Relaxed structures: In0.9375Ga0.0625As/In0.875Al0.125P on AlAs0.25Sb0.75(001)

Each layer is strained to the substrate's lattice, and an alloy is one quasirandom cell.

A superlattice of the two layers (Al3As24GaIn44P24), relaxed in r2SCAN:
96
Lattice="8.5419 0 0 0 8.5419 0 0 0 35.0132" pbc="T T T"
In 0.011 0.011 0.713
In 4.259 0.011 0.771
In 0.012 4.262 0.759
In 4.259 4.261 0.782
As 2.12 0.018 2.293
As 6.422 0.01 2.259
As 2.129 4.255 2.314
As 6.413 4.262 2.278
In 6.413 2.132 3.81
In 2.131 6.413 3.804
In 6.412 6.412 3.784
In 2.131 2.132 3.865
As 4.279 6.41 5.316
As 8.535 6.408 5.325
As 4.298 2.135 5.371
As 8.516 2.136 5.38
In 4.299 4.296 6.878
In 8.516 4.296 6.882
In 4.299 8.519 6.878
In 8.515 8.519 6.881
As 2.136 0 8.362
As 2.135 4.272 8.368
As 6.409 4.372 8.465
As 6.407 8.442 8.459
In 2.132 2.132 9.887
In 6.411 2.133 9.889
In 2.132 6.411 9.885
Ga 6.411 6.412 9.887
As 4.372 6.412 11.302
As 8.442 6.42 11.321
As 0 2.122 11.418
As 4.272 2.131 11.399
In 4.295 4.298 12.871
In 8.518 4.297 12.882
In 4.295 8.515 12.888
In 8.517 8.515 12.934
As 2.14 4.298 14.373
As 6.401 4.278 14.428
As 2.158 8.517 14.423
As 6.381 8.535 14.478
In 2.166 2.159 15.909
In 6.375 2.158 15.969
In 2.166 6.385 15.963
In 6.375 6.384 15.989
As 0.016 2.134 17.417
As 4.253 2.248 17.526
As 0.009 6.408 17.452
As 4.261 6.295 17.56
In 4.26 0.012 18.945
In 0.009 4.259 18.947
In 0.01 0.011 18.954
Al 4.261 4.261 18.976
P 6.404 0.009 20.347
P 2.237 4.254 20.297
P 6.305 4.26 20.267
P 2.137 0.015 20.379
In 2.152 6.388 21.741
In 6.388 6.388 21.722
In 2.154 2.153 21.799
In 6.388 2.152 21.75
P 8.535 6.396 23.135
P 4.295 2.134 23.224
P 8.519 2.142 23.191
P 4.276 6.407 23.166
In 4.297 4.295 24.605
In 8.514 4.293 24.595
In 4.295 8.517 24.613
In 8.514 8.516 24.604
P 2.132 4.272 25.966
P 2.142 8.54 25.999
P 6.408 4.377 26.065
P 6.394 8.432 26.096
In 2.156 2.153 27.394
In 6.388 2.151 27.396
In 2.154 6.389 27.392
Al 6.39 6.386 27.394
P 8.435 6.405 28.668
P 0 2.132 28.766
P 4.274 2.237 28.849
P 4.379 6.301 28.752
Al 4.295 4.292 30.116
In 8.519 4.296 30.123
In 4.295 8.516 30.125
In 8.518 8.513 30.13
P 2.245 4.297 31.407
P 6.296 4.277 31.462
P 2.138 8.521 31.507
P 6.403 8.537 31.565
In 2.16 2.163 32.866
In 6.383 2.163 32.925
In 2.161 6.382 32.916
In 6.382 6.38 32.943
P 0.016 2.16 34.297
P 0.01 6.384 34.328
P 4.254 2.14 34.352
P 4.261 6.403 34.384
